Relaxed structures: Im-3m Na(110) on P63/m Nb3Se4(10-10)

6 cells of Na(110) on 2 of Nb3Se4(10-10), with [1-1-1] along [0001]; the film is strained by −1.8% and −4.2% in the plane and +2.3% along its normal. The learned potential PET-MAD placed the film on the substrate, for up to three pairs of terminations. DFT then relaxed up to 6 Å on each side of the interface, with the rest of the substrate held and the rest of the film rigid, and the same atoms of each slab alone.

The strained slab of Im-3m Na(110) alone (Na24), relaxed in r2SCAN+rVV10:
24
Lattice="6.9392 0 0 0 10.063 0 0 0 22.4" pbc="T T F"
Na 1.53 2.866 6.757
Na 4.999 2.866 6.757
Na 2.686 6.221 6.757
Na 6.156 6.221 6.757
Na 0.373 9.575 6.757
Na 3.843 9.575 6.757
Na 2.687 1.19 9.712
Na 6.157 1.19 9.712
Na 0.374 4.544 9.712
Na 3.843 4.544 9.712
Na 1.53 7.898 9.712
Na 5 7.898 9.712
Na 1.532 2.868 12.693
Na 5.001 2.868 12.693
Na 2.688 6.223 12.693
Na 6.158 6.223 12.693
Na 0.375 9.577 12.693
Na 3.845 9.577 12.693
Na 2.688 1.191 15.643
Na 6.157 1.191 15.643
Na 0.375 4.545 15.643
Na 3.844 4.545 15.643
Na 1.531 7.899 15.643
Na 5.001 7.899 15.643
